Relaxed structures: C2/m Sr2Ru3O10(100) on Fm-3m Cu(111)

2 cells of Sr2Ru3O10(100) on 14 of Cu(111), with [001] along [2-31]; the film is strained by +4.6% and +2.1% in the plane and −2.8% along its normal. The learned potential PET-MAD placed the film on the substrate, for up to three pairs of terminations. DFT then relaxed up to 6 Å on each side of the interface, with the rest of the substrate held and the rest of the film rigid, and the same atoms of each slab alone.

The interface (84 Cu, 60 O, 18 Ru and 12 Sr atoms), relaxed in r2SCAN+rVV10:
174
Lattice="-1.262 6.5574 0 -11.3577 -2.1858 0 0 0 40.32" pbc="T T F"
Cu -10.095 -1.462 7.236
Cu -11.357 0.724 7.236
Cu -8.833 0.724 7.236
Cu -6.309 0.724 7.236
Cu -3.785 0.724 7.236
Cu -1.261 0.724 7.236
Cu -10.095 2.909 7.236
Cu -7.571 2.909 7.236
Cu -5.047 2.909 7.236
Cu -2.523 2.909 7.236
Cu -8.833 5.095 7.236
Cu -6.309 5.095 7.236
Cu -3.785 5.095 7.236
Cu -1.261 5.095 7.236
Cu -11.358 -0.734 9.264
Cu -8.834 -0.734 9.264
Cu -6.31 -0.734 9.264
Cu -10.096 1.452 9.264
Cu -7.572 1.452 9.264
Cu -5.048 1.452 9.264
Cu -2.524 1.452 9.264
Cu -11.358 3.638 9.264
Cu -8.834 3.638 9.264
Cu -6.31 3.638 9.264
Cu -3.786 3.638 9.264
Cu -1.262 3.638 9.264
Cu -5.048 5.824 9.264
Cu -2.524 5.824 9.264
Cu -11.353 -2.184 11.296
Cu -10.091 0.002 11.296
Cu -7.567 0.002 11.296
Cu -5.043 0.002 11.296
Cu -2.519 0.002 11.296
Cu -11.353 2.188 11.296
Cu -8.829 2.188 11.296
Cu -6.305 2.188 11.296
Cu -3.781 2.188 11.296
Cu -1.257 2.188 11.296
Cu -10.091 4.374 11.296
Cu -7.567 4.374 11.296
Cu -5.043 4.374 11.296
Cu -2.519 4.374 11.296
Cu -10.099 -1.455 13.334
Cu -1.272 0.739 13.337
Cu -11.358 0.762 13.348
Cu -10.088 2.9 13.31
Cu -5.043 2.91 13.349
Cu -8.838 5.091 13.334
Cu -6.318 5.091 13.335
Cu -3.809 5.082 13.31
Cu -1.27 5.097 13.326
Cu -8.817 0.735 13.366
Cu -6.305 0.743 13.37
Cu -3.781 0.739 13.362
Cu -7.551 2.896 13.36
Cu -2.516 2.908 13.363
Cu -11.37 -0.654 15.317
Cu -6.324 -0.735 15.342
Cu -11.326 3.581 15.316
Cu -8.839 3.579 15.334
Cu -2.597 5.795 15.293
Cu -8.823 -0.748 15.381
Cu -10.063 1.452 15.433
Cu -5.021 1.503 15.432
Cu -6.269 3.621 15.423
Cu -3.779 3.628 15.41
Cu -5.05 5.823 15.351
Cu -7.53 1.455 15.542
Cu -2.496 1.468 15.491
Cu -1.294 3.662 15.462
Cu -0.031 0.006 17.074
Cu -5.055 0.03 17.28
Cu -7.584 4.263 17.256
Cu -10.101 -0.08 17.384
Cu -10.201 4.258 17.381
Cu -5.07 4.409 17.442
Cu -7.561 -0.053 17.507
Cu -2.531 0.086 17.466
Cu -11.405 2.119 17.492
Cu -3.745 2.22 17.541
Cu -2.574 4.434 17.474
Cu -8.867 2.093 17.561
Cu -1.186 2.182 17.635
Cu -6.275 2.153 17.727
O -8.881 4.883 18.578
O -3.894 5.322 18.828
O -11.844 1.015 19.323
O -8.901 1.516 19.407
O -3.4 2.533 19.404
O -6.236 2.095 19.68
Sr -12.445 3.94 19.706
Sr -6.81 4.983 19.869
O -9.916 -0.825 20.712
O -1.615 0.771 20.744
O -4.247 0.278 20.796
Ru -10.228 1.172 20.796
Ru -2.042 2.73 20.822
Ru -4.621 2.23 20.928
O -10.633 3.127 20.892
Ru -7.756 1.665 20.994
O -2.35 4.644 21.024
Ru -3.932 5.718 21.025
O -4.957 4.115 21.099
O -7.267 -0.339 21.151
O -8.088 3.64 21.338
Ru -9.698 4.707 21.427
O -11.801 0.724 21.862
O -6.103 1.813 22.097
O -3.243 2.402 22.337
O -9.088 1.354 22.366
O -3.929 5.904 22.88
Sr -5.265 -0.47 23.015
Sr -0.293 0.504 22.956
O -10.133 4.802 23.096
O -12.246 2.88 24.438
O -6.567 3.973 24.438
Sr -9.302 2.921 24.473
Sr -3.623 4.014 24.473
O -11.614 -0.355 24.879
O -5.936 0.738 24.879
O -8.789 0.28 25.106
O -3.11 1.373 25.106
O -11.106 4.499 26.194
O -8.202 5.068 26.201
O -5.428 5.592 26.194
O -2.523 6.161 26.201
Ru -10.266 -0.116 26.26
Ru -7.275 0.455 26.266
Ru -4.587 0.977 26.26
Ru -1.596 1.548 26.266
O -10.612 1.841 26.322
O -7.681 2.405 26.323
Ru -12.238 2.9 26.26
O -4.933 2.934 26.322
O -2.002 3.498 26.323
Ru -6.559 3.993 26.26
O -8.754 0.081 27.424
O -3.075 1.174 27.424
O -11.604 -0.392 27.649
O -5.925 0.701 27.649
O -12.251 2.957 28.082
Sr -9.504 4 28.052
O -6.572 4.05 28.082
Sr -3.825 5.093 28.052
Sr -11.854 1.001 29.642
Sr -6.175 2.094 29.642
O -9.129 2.035 29.653
O -3.45 3.128 29.653
O -8.51 -1.11 30.081
O -2.831 -0.017 30.081
O -11.366 -1.57 30.361
O -5.687 -0.477 30.361
O -10.825 3.106 31.199
O -7.921 3.657 31.194
O -5.146 4.199 31.199
O -2.242 4.75 31.194
Ru -9.106 2.002 31.437
Ru -3.427 3.095 31.437
Ru -9.81 -1.522 31.471
Ru -7.152 -1.012 31.466
Ru -4.131 -0.429 31.471
Ru -1.473 0.081 31.466
O -10.254 0.479 31.631
O -7.478 1.013 31.626
O -4.575 1.572 31.631
O -1.8 2.106 31.626
O -11.293 -1.957 32.668
O -5.615 -0.865 32.668
O -8.457 -1.385 32.823
O -2.778 -0.292 32.823
Sr -12.051 2.016 32.945
Sr -6.372 3.109 32.945
O -9.205 2.493 33.121
O -3.527 3.585 33.121

The strained slab of C2/m Sr2Ru3O10(100) alone (60 O, 18 Ru and 12 Sr atoms), relaxed in r2SCAN+rVV10:
90
Lattice="-1.262 6.5574 0 -11.3577 -2.1858 0 0 0 26.88" pbc="T T F"
O -9.483 4.508 6.605
O -3.806 5.601 6.606
Sr -6.919 4.9 6.805
Sr -1.242 5.993 6.805
O -9.139 1.749 6.86
O -3.461 2.842 6.861
O -11.997 1.25 7.051
O -6.317 2.343 7.052
O -10.16 -0.683 8.087
O -7.38 -0.083 8.123
O -4.481 0.41 8.088
O -1.702 1.01 8.123
Ru -10.398 1.366 8.232
Ru -7.785 1.862 8.235
Ru -4.719 2.459 8.233
Ru -2.106 2.954 8.235
Ru -9.801 4.878 8.301
Ru -4.122 5.971 8.302
O -10.944 3.297 8.491
O -5.266 4.39 8.493
O -8.076 3.756 8.584
O -2.397 4.848 8.584
O -11.891 0.865 9.343
O -6.212 1.958 9.343
O -9.089 1.461 9.656
O -3.41 2.554 9.656
O -8.377 -1.578 10.084
Sr -5.814 -0.62 10.063
O -2.697 -0.485 10.085
Sr -0.134 0.473 10.063
O -12.211 2.945 11.611
Sr -9.267 2.986 11.646
O -6.533 4.038 11.611
Sr -3.588 4.079 11.646
O -11.579 -0.29 12.052
O -5.901 0.803 12.052
O -8.754 0.345 12.279
O -3.075 1.438 12.279
Ru -10.231 -0.051 13.433
Ru -7.24 0.52 13.439
Ru -4.552 1.042 13.433
Ru -1.561 1.613 13.439
Ru -12.203 2.966 13.434
Ru -6.524 4.058 13.434
O -11.071 4.564 13.367
O -8.167 5.133 13.374
O -5.393 5.657 13.367
O -2.489 6.226 13.374
O -10.577 1.906 13.496
O -7.646 2.47 13.496
O -4.898 2.999 13.496
O -1.968 3.563 13.496
O -8.719 0.146 14.597
O -3.04 1.239 14.597
O -11.569 -0.327 14.822
O -5.89 0.766 14.822
Sr -9.469 4.065 15.225
Sr -3.79 5.158 15.225
O -12.216 3.022 15.255
O -6.537 4.115 15.255
Sr -11.819 1.067 16.815
O -9.094 2.1 16.826
Sr -6.14 2.159 16.815
O -3.416 3.193 16.826
O -8.475 -1.045 17.254
O -2.796 0.048 17.254
O -11.331 -1.505 17.534
O -5.652 -0.412 17.534
O -10.79 3.172 18.372
O -7.886 3.722 18.367
O -5.111 4.264 18.372
O -2.208 4.815 18.367
Ru -9.775 -1.456 18.645
Ru -7.117 -0.947 18.64
Ru -4.096 -0.363 18.645
Ru -1.438 0.146 18.64
Ru -9.071 2.067 18.61
Ru -3.392 3.16 18.61
O -10.219 0.544 18.804
O -7.443 1.078 18.799
O -4.54 1.637 18.804
O -1.765 2.171 18.799
O -11.258 -1.892 19.841
O -5.58 -0.799 19.841
O -8.422 -1.319 19.996
O -2.743 -0.227 19.996
Sr -12.016 2.081 20.118
Sr -6.337 3.174 20.118
O -9.171 2.558 20.294
O -3.492 3.65 20.294
